Relaxed crystal structures

ScCrO3 (Pnma), relaxed in r2SCAN:
{"group": "Pnma", "cell": {"a": 5.357, "b": 7.387, "c": 5.017}, "sites": [["Sc", "4c", 0.0727, 0.25, 0.4748], ["Cr", "4a", 0, 0, 0], ["O", "4c", 0.4404, 0.25, 0.6383], ["O", "8d", 0.1912, 0.5695, 0.6845]]}

YAsO3 (Pnma), relaxed in r2SCAN:
{"group": "Pnma", "cell": {"a": 6.407, "b": 8.221, "c": 5.251}, "sites": [["As", "4c", 0.9836, 0.25, 0.476], ["Y", "4a", 0, 0, 0], ["O", "4c", 0.4412, 0.25, 0.6873], ["O", "8d", 0.1773, 0.5828, 0.6278]]}

HfSnO3 (Pnma), relaxed in r2SCAN:
{"group": "Pnma", "cell": {"a": 5.848, "b": 8.279, "c": 5.862}, "sites": [["Sn", "4c", -0.0775, 0.25, 0.4605], ["Hf", "4a", 0, 0, 0], ["O", "4c", 0.5387, 0.25, 0.5331], ["O", "8d", 0.2207, 0.5359, 0.7225]]}

HfSnO3 (R3m), relaxed in r2SCAN:
{"group": "R3m", "cell": {"a": 5.868, "c": 7.231}, "sites": [["Hf", "3a", 0, 0, 0], ["Sn", "3a", 0, 0, 0.4293], ["O", "9b", 0.1794, 0.8206, 0.8797]]}

CdZrO3 (Pnma), relaxed in r2SCAN:
{"group": "Pnma", "cell": {"a": 5.691, "b": 8.033, "c": 5.526}, "sites": [["Cd", "4c", 0.0456, 0.25, 0.4906], ["Zr", "4a", 0, 0, 0], ["O", "4c", 0.4473, 0.25, 0.6118], ["O", "8d", 0.1913, 0.5599, 0.6874]]}
